Relaxed structures from a DFT study of S at the coincidence interface of Rh(111) with Ti-terminated TiN(111)

They can include metastable forms and reference structures, such as a clean host or a free molecule. Learned potentials proposed many of the starting structures, and made any amorphous part.

A periodic cell (N39Rh95STi52), relaxed in r2SCAN with the first 42 atoms held:
187
Lattice="10.7495 0 0 -5.3747 9.3093 0 5.3747 -3.1031 22.6404" pbc="T T T"
N -0.007 6.211 18.443
N 8.236 -2.382 18.465
N 11.131 -1.672 18.489
N 14.062 -0.972 18.465
N 6.213 -0.243 18.474
N 9.096 0.505 18.489
N 11.999 1.18 18.489
N 4.157 1.887 18.52
N 7.029 2.67 18.52
N 9.928 3.368 18.465
N 2.043 4.051 18.474
N 4.915 4.766 18.52
N 7.847 5.515 18.474
Ti 10.742 0.004 19.644
Ti 12.8 -2.107 19.669
Ti 4.987 -1.451 19.657
Ti 7.885 -0.723 19.669
Ti 2.906 0.68 19.663
Ti 5.868 1.402 19.665
Ti 8.7 2.19 19.663
Ti 11.541 2.843 19.669
Ti 3.639 3.527 19.665
Ti 6.594 4.395 19.665
Ti 9.505 5.058 19.657
Ti 1.61 5.716 19.657
Ti 4.495 6.453 19.663
Rh 3.951 -0.752 21.787
Rh 6.628 -0.761 21.791
Rh 9.431 -0.79 21.755
Rh 12.085 -0.733 21.755
Rh 8.003 1.464 21.804
Rh 10.709 1.537 21.755
Rh 2.626 1.647 21.804
Rh 9.418 3.81 21.787
Rh 1.387 3.95 21.791
Rh 8.087 6.134 21.791
Rh -0.007 6.211 21.763
Rh 5.473 6.212 21.804
Rh 2.733 6.264 21.787
Rh 5.28 1.582 21.918
Rh 6.732 3.795 21.918
Rh 4.089 3.946 21.918
Rh -0.016 1.537 1.423
Rh 8.075 1.53 1.408
Rh 2.674 1.554 1.41
Rh 5.4 1.55 1.406
Rh -1.38 3.871 1.443
Rh 1.308 3.854 1.438
Rh 4.026 3.861 1.405
Rh 6.716 3.895 1.405
Rh 2.716 6.172 1.444
Rh 5.395 6.219 1.41
Rh -2.681 6.252 1.439
Rh 1.39 8.509 1.438
Rh 4.06 8.516 1.421
Rh -4.021 8.558 1.424
Rh -1.32 8.57 1.447
Rh 0.005 6.205 1.48
Rh 1.355 0.776 3.614
Rh 4.051 0.785 3.614
Rh 6.737 0.768 3.611
Rh 9.415 0.761 3.612
Rh -0.002 3.088 3.615
Rh 2.699 3.095 3.609
Rh 5.388 3.099 3.603
Rh 8.06 3.093 3.61
Rh -1.337 5.428 3.628
Rh 1.361 5.416 3.621
Rh 4.052 5.417 3.61
Rh 6.727 5.431 3.615
Rh 2.717 7.742 3.619
Rh -2.668 7.774 3.623
Rh 0.025 7.762 3.625
Rh 5.397 7.754 3.612
Rh 2.716 0 5.821
Rh 5.414 -0.003 5.802
Rh 8.097 -0.006 5.808
Rh 10.771 -0.009 5.812
Rh 1.361 2.303 5.796
Rh 4.055 2.316 5.798
Rh 6.742 2.328 5.8
Rh 9.418 2.319 5.799
Rh 0.009 4.638 5.783
Rh 2.703 4.628 5.794
Rh 5.387 4.65 5.796
Rh 8.067 4.659 5.788
Rh -1.321 6.985 5.793
Rh 1.379 6.97 5.795
Rh 4.053 6.971 5.809
Rh 6.734 6.99 5.801
Rh 0.042 6.179 7.939
Rh 4.111 -0.79 7.983
Rh 6.782 -0.786 7.985
Rh 9.443 -0.801 8.014
Rh 12.135 -0.771 8.013
Rh 10.749 1.549 8.005
Rh 2.731 1.554 8
Rh 5.423 1.551 7.986
Rh 8.076 1.559 8.007
Rh 1.329 3.832 7.952
Rh 4.072 3.862 7.978
Rh 6.724 3.889 7.981
Rh 9.382 3.893 7.963
Rh 2.717 6.136 7.999
Rh 5.4 6.191 8
Rh 8.072 6.229 7.967
Rh -1.314 5.482 10.124
Rh -0.151 3.079 10.238
Rh 1.363 5.261 10.158
Rh 4.063 5.39 10.244
Rh 0.174 7.638 10.18
Rh 4.223 0.67 10.297
Rh 6.844 0.724 10.279
Rh 9.44 0.713 10.3
Rh 1.337 0.819 10.313
Rh 5.405 3.086 10.272
Rh 8.028 3.163 10.271
Rh 6.75 5.494 10.259
Rh 2.793 7.643 10.265
Rh -2.59 7.806 10.262
Rh 5.456 7.771 10.318
S 2.883 2.549 10.377
Ti 4.858 -1.384 12.396
Ti 7.815 -0.67 12.398
Ti 10.726 0.002 12.422
Ti 2.848 0.708 12.431
Ti 5.751 1.456 12.418
Ti 8.669 2.115 12.387
Ti 0.851 2.878 12.376
Ti 3.723 3.627 12.374
Ti 6.588 4.265 12.396
Ti 9.497 4.936 12.392
Ti 1.69 5.805 12.402
Ti 4.55 6.479 12.399
Ti 7.396 7.134 12.401
N 0.426 4.556 13.536
N -1.681 6.655 13.54
N 9.475 -1.165 13.573
N 12.379 -0.494 13.577
N 4.519 0.259 13.602
N 7.415 0.983 13.599
N 10.349 1.697 13.56
N 2.488 2.399 13.575
N 5.339 3.118 13.597
N 8.248 3.806 13.579
N 3.299 5.279 13.577
N 6.168 5.954 13.589
N 1.193 7.441 13.558
Ti -0.022 6.214 14.748
Ti 11.138 -1.668 14.793
Ti 3.284 -0.96 14.782
Ti 6.178 -0.219 14.78
Ti 9.079 0.502 14.793
Ti 11.987 1.2 14.785
Ti 4.12 1.921 14.783
Ti 7.012 2.646 14.785
Ti 9.917 3.347 14.771
Ti 2.059 4.07 14.761
Ti 4.935 4.78 14.785
Ti 7.832 5.486 14.773
Ti 2.878 6.949 14.781
N 12.796 -2.152 16.026
N 4.946 -1.429 16.018
N 7.839 -0.697 16.027
N 10.738 0.01 16.028
N 2.886 0.715 16.034
N 5.776 1.447 16.045
N 8.674 2.167 16.032
N 11.574 2.872 16.02
N 3.705 3.586 16.039
N 6.595 4.305 16.043
N 9.498 5.019 16.013
N 1.639 5.738 16.012
N 4.523 6.452 16.033
Ti 6.599 -1.899 17.274
Ti 9.489 -1.18 17.268
Ti 12.392 -0.484 17.268
Ti 4.545 0.239 17.288
Ti 7.444 0.972 17.285
Ti 10.338 1.684 17.267
Ti 2.473 2.379 17.283
Ti 5.365 3.11 17.314
Ti 8.262 3.836 17.284
Ti 0.412 4.543 17.273
Ti 3.286 5.254 17.286
Ti 6.179 5.977 17.284
Ti 9.084 6.68 17.275

A periodic cell (N39Rh95STi52), relaxed in r2SCAN with the first 42 atoms held:
187
Lattice="10.7495 0 0 -5.3747 9.3093 0 5.3747 -3.1031 22.6404" pbc="T T T"
N -0.007 6.211 18.443
N 8.236 -2.382 18.465
N 11.131 -1.672 18.489
N 14.062 -0.972 18.465
N 6.213 -0.243 18.474
N 9.096 0.505 18.489
N 11.999 1.18 18.489
N 4.157 1.887 18.52
N 7.029 2.67 18.52
N 9.928 3.368 18.465
N 2.043 4.051 18.474
N 4.915 4.766 18.52
N 7.847 5.515 18.474
Ti 10.742 0.004 19.644
Ti 12.8 -2.107 19.669
Ti 4.987 -1.451 19.657
Ti 7.885 -0.723 19.669
Ti 2.906 0.68 19.663
Ti 5.868 1.402 19.665
Ti 8.7 2.19 19.663
Ti 11.541 2.843 19.669
Ti 3.639 3.527 19.665
Ti 6.594 4.395 19.665
Ti 9.505 5.058 19.657
Ti 1.61 5.716 19.657
Ti 4.495 6.453 19.663
Rh 3.951 -0.752 21.787
Rh 6.628 -0.761 21.791
Rh 9.431 -0.79 21.755
Rh 12.085 -0.733 21.755
Rh 8.003 1.464 21.804
Rh 10.709 1.537 21.755
Rh 2.626 1.647 21.804
Rh 9.418 3.81 21.787
Rh 1.387 3.95 21.791
Rh 8.087 6.134 21.791
Rh -0.007 6.211 21.763
Rh 5.473 6.212 21.804
Rh 2.733 6.264 21.787
Rh 5.28 1.582 21.918
Rh 6.732 3.795 21.918
Rh 4.089 3.946 21.918
Rh -0.028 1.547 1.421
Rh 8.065 1.54 1.407
Rh 2.663 1.562 1.408
Rh 5.39 1.557 1.402
Rh -1.389 3.884 1.442
Rh 1.297 3.864 1.437
Rh 4.015 3.869 1.402
Rh 6.706 3.903 1.403
Rh 2.705 6.18 1.442
Rh 5.383 6.229 1.408
Rh -2.69 6.26 1.437
Rh 1.381 8.515 1.437
Rh 4.049 8.525 1.422
Rh -4.033 8.567 1.422
Rh -1.329 8.576 1.442
Rh -0.005 6.214 1.478
Rh 1.336 0.791 3.612
Rh 4.032 0.796 3.606
Rh 6.722 0.784 3.604
Rh 9.401 0.777 3.612
Rh -0.021 3.103 3.617
Rh 2.681 3.105 3.605
Rh 5.371 3.111 3.597
Rh 8.047 3.11 3.607
Rh -1.363 5.443 3.627
Rh 1.344 5.424 3.627
Rh 4.036 5.43 3.606
Rh 6.711 5.446 3.605
Rh -2.689 7.786 3.617
Rh 0.009 7.778 3.627
Rh 2.701 7.755 3.617
Rh 5.381 7.769 3.613
Rh 2.689 0.015 5.806
Rh 5.393 0.014 5.793
Rh 8.08 0.009 5.801
Rh 10.748 0.01 5.817
Rh 1.33 2.323 5.802
Rh 4.032 2.325 5.783
Rh 6.725 2.346 5.784
Rh 9.399 2.339 5.807
Rh 2.678 4.646 5.79
Rh -0.019 4.658 5.788
Rh 5.362 4.667 5.783
Rh 8.047 4.681 5.792
Rh -1.344 7.011 5.788
Rh 1.358 6.982 5.788
Rh 4.033 6.987 5.806
Rh 6.709 7.009 5.803
Rh 5.405 1.562 7.94
Rh 4.008 3.862 7.935
Rh 6.7 3.919 7.941
Rh -0.001 6.22 7.933
Rh 6.76 -0.777 7.962
Rh 9.415 -0.791 8.019
Rh 4.078 -0.727 7.983
Rh 12.111 -0.741 8.018
Rh 2.699 1.572 8.005
Rh 8.045 1.572 8.005
Rh 10.718 1.568 8.018
Rh 1.306 3.861 7.962
Rh 9.347 3.916 7.983
Rh 2.696 6.159 7.982
Rh 5.375 6.2 8.006
Rh 8.053 6.263 7.965
Rh 1.273 5.375 10.131
Rh -1.359 5.553 10.143
Rh 0.107 7.744 10.137
Rh 2.796 -1.351 10.29
Rh 6.863 0.647 10.28
Rh 9.416 0.731 10.299
Rh 1.295 0.815 10.301
Rh 4.184 0.938 10.289
Rh 2.492 3.072 10.273
Rh 10.541 3.117 10.285
Rh 7.869 3.181 10.281
Rh 4.096 5.23 10.284
Rh 6.783 5.637 10.277
Rh 2.803 7.582 10.288
Rh 5.428 7.804 10.302
S 5.385 3.109 10.4
Ti 4.877 -1.398 12.393
Ti 7.83 -0.688 12.397
Ti 10.74 0.001 12.417
Ti 2.851 0.727 12.398
Ti 5.774 1.451 12.415
Ti 8.681 2.113 12.396
Ti 0.847 2.864 12.399
Ti 3.732 3.578 12.412
Ti 6.596 4.285 12.413
Ti 9.504 4.93 12.392
Ti 1.711 5.778 12.394
Ti 4.565 6.473 12.399
Ti 7.418 7.139 12.4
N 0.434 4.548 13.541
N -1.669 6.654 13.544
N 1.207 7.422 13.542
N 9.488 -1.177 13.574
N 12.389 -0.491 13.575
N 4.531 0.253 13.578
N 7.427 0.974 13.598
N 10.345 1.677 13.574
N 2.491 2.385 13.595
N 5.367 3.105 13.599
N 8.251 3.806 13.579
N 3.315 5.254 13.575
N 6.18 5.956 13.596
Ti -0.011 6.207 14.747
Ti 11.148 -1.673 14.795
Ti 3.296 -0.96 14.78
Ti 6.192 -0.234 14.776
Ti 9.086 0.49 14.794
Ti 11.989 1.193 14.795
Ti 4.135 1.905 14.792
Ti 7.02 2.64 14.793
Ti 9.921 3.346 14.779
Ti 2.063 4.061 14.775
Ti 4.942 4.772 14.792
Ti 7.844 5.489 14.776
Ti 2.881 6.931 14.779
N 12.804 -2.152 16.027
N 4.952 -1.431 16.015
N 7.844 -0.706 16.027
N 10.742 0.004 16.032
N 2.892 0.71 16.034
N 5.784 1.438 16.044
N 8.68 2.161 16.034
N 11.577 2.868 16.026
N 3.714 3.579 16.043
N 6.602 4.302 16.044
N 9.503 5.016 16.015
N 1.645 5.734 16.015
N 4.529 6.448 16.034
Ti 6.602 -1.9 17.273
Ti 9.491 -1.183 17.267
Ti 12.396 -0.485 17.267
Ti 4.548 0.236 17.287
Ti 7.445 0.971 17.285
Ti 10.339 1.682 17.267
Ti 2.477 2.377 17.284
Ti 5.368 3.107 17.319
Ti 8.263 3.834 17.285
Ti 0.415 4.542 17.273
Ti 3.29 5.252 17.287
Ti 6.18 5.975 17.284
Ti 9.086 6.679 17.273

A periodic cell (N39Rh95STi52), relaxed in r2SCAN with the first 42 atoms held:
187
Lattice="10.7495 0 0 -5.3747 9.3093 0 5.3747 -3.1031 22.6404" pbc="T T T"
N -0.007 6.211 18.443
N 8.236 -2.382 18.465
N 11.131 -1.672 18.489
N 14.062 -0.972 18.465
N 6.213 -0.243 18.474
N 9.096 0.505 18.489
N 11.999 1.18 18.489
N 4.157 1.887 18.52
N 7.029 2.67 18.52
N 9.928 3.368 18.465
N 2.043 4.051 18.474
N 4.915 4.766 18.52
N 7.847 5.515 18.474
Ti 10.742 0.004 19.644
Ti 12.8 -2.107 19.669
Ti 4.987 -1.451 19.657
Ti 7.885 -0.723 19.669
Ti 2.906 0.68 19.663
Ti 5.868 1.402 19.665
Ti 8.7 2.19 19.663
Ti 11.541 2.843 19.669
Ti 3.639 3.527 19.665
Ti 6.594 4.395 19.665
Ti 9.505 5.058 19.657
Ti 1.61 5.716 19.657
Ti 4.495 6.453 19.663
Rh 3.951 -0.752 21.787
Rh 6.628 -0.761 21.791
Rh 9.431 -0.79 21.755
Rh 12.085 -0.733 21.755
Rh 8.003 1.464 21.804
Rh 10.709 1.537 21.755
Rh 2.626 1.647 21.804
Rh 9.418 3.81 21.787
Rh 1.387 3.95 21.791
Rh 8.087 6.134 21.791
Rh -0.007 6.211 21.763
Rh 5.473 6.212 21.804
Rh 2.733 6.264 21.787
Rh 5.28 1.582 21.918
Rh 6.732 3.795 21.918
Rh 4.089 3.946 21.918
Rh -0.032 1.536 1.41
Rh 8.058 1.534 1.406
Rh 2.66 1.558 1.408
Rh 5.384 1.555 1.406
Rh -1.396 3.876 1.444
Rh 1.294 3.856 1.436
Rh 4.012 3.864 1.406
Rh 6.699 3.897 1.406
Rh 2.704 6.175 1.445
Rh 5.38 6.221 1.408
Rh -2.695 6.252 1.44
Rh 1.372 8.514 1.439
Rh 4.049 8.521 1.411
Rh -4.031 8.557 1.427
Rh -1.336 8.574 1.448
Rh -0.011 6.21 1.48
Rh 1.327 0.783 3.609
Rh 4.023 0.79 3.615
Rh 6.708 0.774 3.614
Rh 9.388 0.77 3.605
Rh -0.029 3.082 3.599
Rh 2.673 3.1 3.612
Rh 5.362 3.104 3.605
Rh 8.035 3.1 3.616
Rh -1.366 5.432 3.622
Rh 1.339 5.417 3.607
Rh 4.031 5.422 3.615
Rh 6.707 5.436 3.613
Rh -2.696 7.776 3.622
Rh -0.001 7.766 3.624
Rh 2.702 7.753 3.601
Rh 5.372 7.76 3.61
Rh 2.672 -0.005 5.805
Rh 5.367 0.018 5.809
Rh 8.063 0.007 5.798
Rh 10.733 -0.001 5.811
Rh 1.322 2.302 5.797
Rh 4.015 2.32 5.809
Rh 6.704 2.338 5.807
Rh 9.387 2.324 5.798
Rh -0.031 4.616 5.771
Rh 2.686 4.628 5.791
Rh 5.347 4.658 5.808
Rh 8.017 4.668 5.809
Rh -1.369 6.992 5.831
Rh 1.355 7.003 5.777
Rh 4.021 6.987 5.798
Rh 6.692 6.995 5.805
S 0.235 6.039 7.555
Rh 9.39 -0.793 8.011
Rh 12.077 -0.756 8.011
Rh 4.034 -0.724 7.986
Rh 6.746 -0.708 7.988
Rh 2.689 1.542 8.011
Rh 5.378 1.576 8.009
Rh 8.038 1.58 8.013
Rh 10.709 1.55 8.011
Rh 1.323 3.814 7.989
Rh 4.009 3.852 8.007
Rh 6.665 3.901 8.008
Rh 9.319 3.878 7.989
Rh 2.669 6.168 7.994
Rh 5.326 6.194 8.012
Rh 7.968 6.233 7.992
Rh -1.362 5.52 10.119
Rh 0.036 7.691 10.098
Rh 1.231 5.388 10.196
Rh -2.653 7.833 10.246
Rh 9.382 0.741 10.305
Rh 1.289 0.797 10.3
Rh 4.091 0.765 10.277
Rh 6.765 0.757 10.289
Rh 2.623 3.045 10.284
Rh -0.125 3.114 10.259
Rh 5.351 3.106 10.304
Rh 8.001 3.174 10.276
Rh 3.957 5.37 10.274
Rh 6.665 5.501 10.291
Rh 2.692 7.673 10.261
Rh 5.378 7.78 10.303
Ti 4.881 -1.37 12.36
Ti 7.836 -0.67 12.403
Ti 10.741 0.005 12.413
Ti 2.849 0.739 12.39
Ti 5.752 1.466 12.41
Ti 8.684 2.118 12.392
Ti 0.861 2.872 12.398
Ti 3.75 3.603 12.41
Ti 6.605 4.262 12.411
Ti 9.505 4.93 12.37
Ti 1.731 5.778 12.398
Ti 4.573 6.472 12.394
Ti 7.411 7.133 12.398
N 0.438 4.554 13.539
N -1.662 6.661 13.523
N 1.208 7.431 13.531
N 9.489 -1.171 13.571
N 12.39 -0.493 13.567
N 4.523 0.256 13.583
N 7.424 0.983 13.597
N 10.354 1.684 13.569
N 2.498 2.394 13.598
N 5.368 3.109 13.624
N 8.266 3.807 13.585
N 3.323 5.267 13.595
N 6.185 5.953 13.598
Ti -0.01 6.216 14.73
Ti 11.146 -1.671 14.792
Ti 3.293 -0.959 14.768
Ti 6.188 -0.226 14.773
Ti 9.091 0.497 14.794
Ti 11.993 1.192 14.792
Ti 4.133 1.909 14.789
Ti 7.026 2.641 14.79
Ti 9.928 3.346 14.775
Ti 2.07 4.066 14.776
Ti 4.948 4.777 14.791
Ti 7.849 5.488 14.771
Ti 2.886 6.942 14.777
N 12.805 -2.151 16.023
N 4.952 -1.43 16.011
N 7.843 -0.7 16.025
N 10.743 0.005 16.03
N 2.892 0.71 16.034
N 5.784 1.44 16.046
N 8.683 2.163 16.035
N 11.58 2.869 16.025
N 3.715 3.582 16.048
N 6.608 4.304 16.047
N 9.507 5.02 16.011
N 1.644 5.739 16.013
N 4.531 6.452 16.037
Ti 6.601 -1.899 17.272
Ti 9.492 -1.181 17.267
Ti 12.396 -0.486 17.267
Ti 4.547 0.236 17.286
Ti 7.445 0.97 17.285
Ti 10.34 1.683 17.268
Ti 2.477 2.378 17.285
Ti 5.368 3.108 17.317
Ti 8.265 3.835 17.286
Ti 0.415 4.545 17.271
Ti 3.291 5.254 17.288
Ti 6.183 5.976 17.284
Ti 9.088 6.68 17.27

A periodic cell (N39Rh96STi52), relaxed in r2SCAN with the first 42 atoms held:
188
Lattice="10.7495 0 0 -5.3747 9.3093 0 5.3747 -3.1031 22.6404" pbc="T T T"
N -0.007 6.211 18.443
N 8.236 -2.382 18.465
N 11.131 -1.672 18.489
N 14.062 -0.972 18.465
N 6.213 -0.243 18.474
N 9.096 0.505 18.489
N 11.999 1.18 18.489
N 4.157 1.887 18.52
N 7.029 2.67 18.52
N 9.928 3.368 18.465
N 2.043 4.051 18.474
N 4.915 4.766 18.52
N 7.847 5.515 18.474
Ti 10.742 0.004 19.644
Ti 12.8 -2.107 19.669
Ti 4.987 -1.451 19.657
Ti 7.885 -0.723 19.669
Ti 2.906 0.68 19.663
Ti 5.868 1.402 19.665
Ti 8.7 2.19 19.663
Ti 11.541 2.843 19.669
Ti 3.639 3.527 19.665
Ti 6.594 4.395 19.665
Ti 9.505 5.058 19.657
Ti 1.61 5.716 19.657
Ti 4.495 6.453 19.663
Rh 3.951 -0.752 21.787
Rh 6.628 -0.761 21.791
Rh 9.431 -0.79 21.755
Rh 12.085 -0.733 21.755
Rh 8.003 1.464 21.804
Rh 10.709 1.537 21.755
Rh 2.626 1.647 21.804
Rh 9.418 3.81 21.787
Rh 1.387 3.95 21.791
Rh 8.087 6.134 21.791
Rh -0.007 6.211 21.763
Rh 5.473 6.212 21.804
Rh 2.733 6.264 21.787
Rh 5.28 1.582 21.918
Rh 6.732 3.795 21.918
Rh 4.089 3.946 21.918
Rh 8.064 1.547 1.395
Rh -0.032 1.557 1.406
Rh 2.662 1.574 1.392
Rh 5.391 1.566 1.391
Rh -1.395 3.89 1.421
Rh 1.295 3.874 1.421
Rh 4.016 3.88 1.391
Rh 6.705 3.912 1.388
Rh 2.708 6.192 1.432
Rh 5.386 6.241 1.395
Rh -2.692 6.268 1.414
Rh 1.382 8.525 1.425
Rh 4.05 8.535 1.41
Rh -4.034 8.577 1.404
Rh -1.331 8.586 1.424
Rh -0.007 6.223 1.459
Rh 1.33 0.804 3.579
Rh 4.032 0.808 3.574
Rh 6.723 0.795 3.587
Rh 9.398 0.792 3.598
Rh -0.034 3.124 3.585
Rh 2.676 3.13 3.571
Rh 5.378 3.129 3.57
Rh 8.049 3.123 3.584
Rh -1.36 5.459 3.597
Rh 1.338 5.452 3.592
Rh 4.041 5.451 3.584
Rh 6.72 5.465 3.579
Rh -2.692 7.792 3.584
Rh 0.008 7.785 3.595
Rh 2.703 7.774 3.603
Rh 5.38 7.785 3.594
Rh 2.693 0.009 5.734
Rh 5.38 0.02 5.749
Rh 1.31 2.373 5.727
Rh 4.027 2.351 5.717
Rh 2.659 4.679 5.735
Rh 5.394 4.688 5.737
Rh 8.076 0.036 5.784
Rh 10.748 0.033 5.793
Rh 6.731 2.378 5.756
Rh 9.395 2.363 5.783
Rh -0.024 4.687 5.755
Rh 8.054 4.698 5.768
Rh -1.353 7.015 5.756
Rh 1.35 7.013 5.76
Rh 4.037 7.012 5.782
Rh 6.709 7.02 5.776
Rh 2.503 1.487 7.832
Rh 4.028 4.064 7.838
Rh 4.061 -0.765 7.938
Rh 5.515 1.516 7.883
Rh 1.277 3.913 7.933
Rh 2.672 6.241 7.949
Rh -0.009 6.252 7.91
Rh 6.77 -0.753 7.963
Rh 12.08 -0.774 8.006
Rh 9.416 -0.749 7.999
Rh 8.086 1.612 8.005
Rh 10.687 1.601 8.015
Rh 6.739 3.949 7.961
Rh 9.369 3.943 7.972
Rh 5.388 6.254 7.999
Rh 8.043 6.269 7.964
S 3.953 2.353 9.101
Rh 1.292 5.469 10.086
Rh 0.108 7.776 10.143
Rh -1.342 5.572 10.152
Rh 1.323 0.831 10.345
Rh 6.872 0.783 10.307
Rh 9.452 0.784 10.307
Rh -0.096 3.166 10.283
Rh 8.067 3.232 10.27
Rh 4.01 5.451 10.269
Rh 6.72 5.529 10.299
Rh 2.763 7.719 10.251
Rh 5.432 7.81 10.316
Rh -2.635 7.881 10.262
Rh 4.193 0.694 10.445
Rh 2.508 3.235 10.444
Rh 5.499 3.172 10.419
Ti 4.878 -1.42 12.43
Ti 7.822 -0.681 12.407
Ti 10.732 -0.009 12.43
Ti 8.671 2.105 12.398
Ti 9.505 4.913 12.4
Ti 1.719 5.756 12.392
Ti 4.571 6.468 12.403
Ti 7.412 7.122 12.408
Ti 2.823 0.707 12.457
Ti 5.766 1.449 12.469
Ti 0.831 2.827 12.467
Ti 3.755 3.607 12.498
Ti 6.623 4.279 12.486
N 1.211 7.408 13.549
N 9.48 -1.182 13.583
N 12.379 -0.509 13.598
N 4.525 0.235 13.625
N 7.426 0.966 13.624
N 10.333 1.662 13.6
N 2.497 2.381 13.634
N 8.266 3.793 13.615
N 0.436 4.537 13.554
N 3.315 5.264 13.608
N 6.181 5.956 13.621
N -1.672 6.639 13.56
N 5.376 3.099 13.663
Ti 11.144 -1.679 14.805
Ti 3.293 -0.973 14.796
Ti 6.189 -0.246 14.792
Ti 9.084 0.489 14.804
Ti 11.987 1.182 14.825
Ti 4.133 1.894 14.822
Ti 7.024 2.63 14.817
Ti 9.915 3.337 14.795
Ti 2.062 4.058 14.8
Ti 4.948 4.775 14.82
Ti 7.849 5.486 14.795
Ti -0.009 6.195 14.753
Ti 2.879 6.93 14.781
N 12.8 -2.158 16.039
N 4.952 -1.44 16.026
N 7.843 -0.71 16.037
N 10.737 -0.003 16.045
N 11.576 2.863 16.042
N 9.506 5.013 16.027
N 1.643 5.734 16.024
N 4.526 6.449 16.048
N 2.889 0.702 16.053
N 5.786 1.431 16.063
N 8.682 2.154 16.052
N 3.714 3.577 16.064
N 6.606 4.299 16.064
Ti 6.601 -1.903 17.28
Ti 9.489 -1.185 17.274
Ti 12.395 -0.49 17.277
Ti 4.548 0.233 17.297
Ti 7.445 0.966 17.294
Ti 10.34 1.679 17.277
Ti 2.476 2.376 17.297
Ti 5.368 3.107 17.33
Ti 8.265 3.832 17.295
Ti 0.414 4.54 17.28
Ti 3.289 5.252 17.296
Ti 6.181 5.974 17.295
Ti 9.087 6.677 17.28
